Relaxed crystal structures

WBe12 (I4/mmm), relaxed in r2SCAN:
{"group": "I4/mmm", "cell": {"a": 7.197, "c": 4.193}, "sites": [["W", "2a", 0, 0, 0], ["Be", "8f", 0.25, 0.25, 0.25], ["Be", "8i", 0.3508, 0, 0], ["Be", "8j", 0.2897, 0.5, 0]]}

KW2As2 (I4/mmm), relaxed in r2SCAN:
{"group": "I4/mmm", "cell": {"a": 3.779, "c": 15.691}, "sites": [["K", "2a", 0, 0, 0], ["W", "4d", 0, 0.5, 0.25], ["As", "4e", 0, 0, 0.3653]]}

CsW2As2 (I4/mmm), relaxed in r2SCAN:
{"group": "I4/mmm", "cell": {"a": 3.806, "c": 16.883}, "sites": [["Cs", "2a", 0, 0, 0], ["W", "4d", 0, 0.5, 0.25], ["As", "4e", 0, 0, 0.3563]]}

Cs3W2Mo4As6 (I4/mmm), relaxed in r2SCAN:
{"group": "I4/mmm", "cell": {"a": 3.81, "c": 50.463}, "sites": [["Cs", "2a", 0, 0, 0], ["Cs", "4e", 0, 0, 0.3334], ["W", "4d", 0, 0.5, 0.25], ["Mo", "8g", 0, 0.5, 0.0833], ["As", "4e", 0, 0, 0.4518], ["As", "4e", 0, 0, 0.1183], ["As", "4e", 0, 0, 0.2145]]}

Cs3W2Co4As6 (I4/mmm), relaxed in r2SCAN:
{"group": "I4/mmm", "cell": {"a": 3.818, "c": 46.647}, "sites": [["Cs", "2a", 0, 0, 0], ["Cs", "4e", 0, 0, 0.3388], ["W", "4d", 0, 0.5, 0.25], ["Co", "8g", 0, 0.5, 0.08], ["As", "4e", 0, 0, 0.4472], ["As", "4e", 0, 0, 0.1071], ["As", "4e", 0, 0, 0.2117]]}

Rb3W2Mo4As6 (I4/mmm), relaxed in r2SCAN:
{"group": "I4/mmm", "cell": {"a": 3.792, "c": 48.458}, "sites": [["Rb", "2a", 0, 0, 0], ["Rb", "4e", 0, 0, 0.3335], ["W", "4d", 0, 0.5, 0.25], ["Mo", "8g", 0, 0.5, 0.0832], ["As", "4e", 0, 0, 0.4535], ["As", "4e", 0, 0, 0.1199], ["As", "4e", 0, 0, 0.2129]]}

K3W2Mo4As6 (I4/mmm), relaxed in r2SCAN:
{"group": "I4/mmm", "cell": {"a": 3.781, "c": 46.757}, "sites": [["K", "2a", 0, 0, 0], ["K", "4e", 0, 0, 0.3335], ["W", "4d", 0, 0.5, 0.25], ["Mo", "8g", 0, 0.5, 0.0831], ["As", "4e", 0, 0, 0.455], ["As", "4e", 0, 0, 0.1212], ["As", "4e", 0, 0, 0.2114]]}

Rb3W2Co4As6 (I4/mmm), relaxed in r2SCAN:
{"group": "I4/mmm", "cell": {"a": 3.799, "c": 44.473}, "sites": [["Rb", "2a", 0, 0, 0], ["Rb", "4e", 0, 0, 0.3391], ["W", "4d", 0, 0.5, 0.25], ["Co", "8g", 0, 0.5, 0.0797], ["As", "4e", 0, 0, 0.4491], ["As", "4e", 0, 0, 0.1084], ["As", "4e", 0, 0, 0.2097]]}

K3W2Co4As6 (I4/mmm), relaxed in r2SCAN:
{"group": "I4/mmm", "cell": {"a": 3.765, "c": 42.852}, "sites": [["K", "2a", 0, 0, 0], ["K", "4e", 0, 0, 0.3399], ["W", "4d", 0, 0.5, 0.25], ["Co", "8g", 0, 0.5, 0.0795], ["As", "4e", 0, 0, 0.451], ["As", "4e", 0, 0, 0.1098], ["As", "4e", 0, 0, 0.2078]]}

Rb3W2Co4As6 (I4/mmm), no spin, relaxed in r2SCAN:
{"group": "I4/mmm", "cell": {"a": 3.777, "c": 44.73}, "sites": [["Rb", "2a", 0, 0, 0], ["Rb", "4e", 0, 0, 0.3396], ["W", "4d", 0, 0.5, 0.25], ["Co", "8g", 0, 0.5, 0.0798], ["As", "4e", 0, 0, 0.4492], ["As", "4e", 0, 0, 0.1087], ["As", "4e", 0, 0, 0.2097]]}

K3W2Co4As6 (Immm), relaxed in r2SCAN:
{"group": "Immm", "cell": {"a": 11.407, "b": 3.744, "c": 14.617}, "sites": [["K", "2a", 0, 0, 0], ["K", "4e", 0.3364, 0, 0], ["W", "4j", 0.5, 0, 0.2569], ["Co", "8m", 0.1689, 0, 0.2477], ["As", "4i", 0, 0, 0.3546], ["As", "8m", 0.3265, 0, 0.3548]]}

K3W2Co4As6 (I-4m2), relaxed in r2SCAN:
{"group": "I-4m2", "cell": {"a": 3.763, "c": 43.448}, "sites": [["K", "2a", 0, 0, 0], ["K", "4e", 0, 0, 0.3292], ["W", "4f", 0, 0.5, 0.0857], ["Co", "4f", 0, 0.5, 0.9142], ["Co", "2c", 0, 0.5, 0.25], ["Co", "2d", 0, 0.5, 0.75], ["As", "4e", 0, 0, 0.4513], ["As", "4e", 0, 0, 0.1228], ["As", "4e", 0, 0, 0.22]]}

K3W2Co4As6 (C2/m), relaxed in r2SCAN:
{"group": "I2/m", "cell": {"a": 11.486, "b": 3.718, "c": 14.473, "beta": 90.24}, "sites": [["K", "2a", 0, 0, 0], ["K", "4i", 0.3302, 0, 0.0005], ["W", "4i", 0.162, 0, 0.2547], ["Co", "4i", 0.504, 0, 0.247], ["Co", "4i", 0.8323, 0, 0.2508], ["As", "4i", 0.9886, 0, 0.3555], ["As", "4i", 0.3395, 0, 0.3645], ["As", "4i", 0.6683, 0, 0.3398]]}
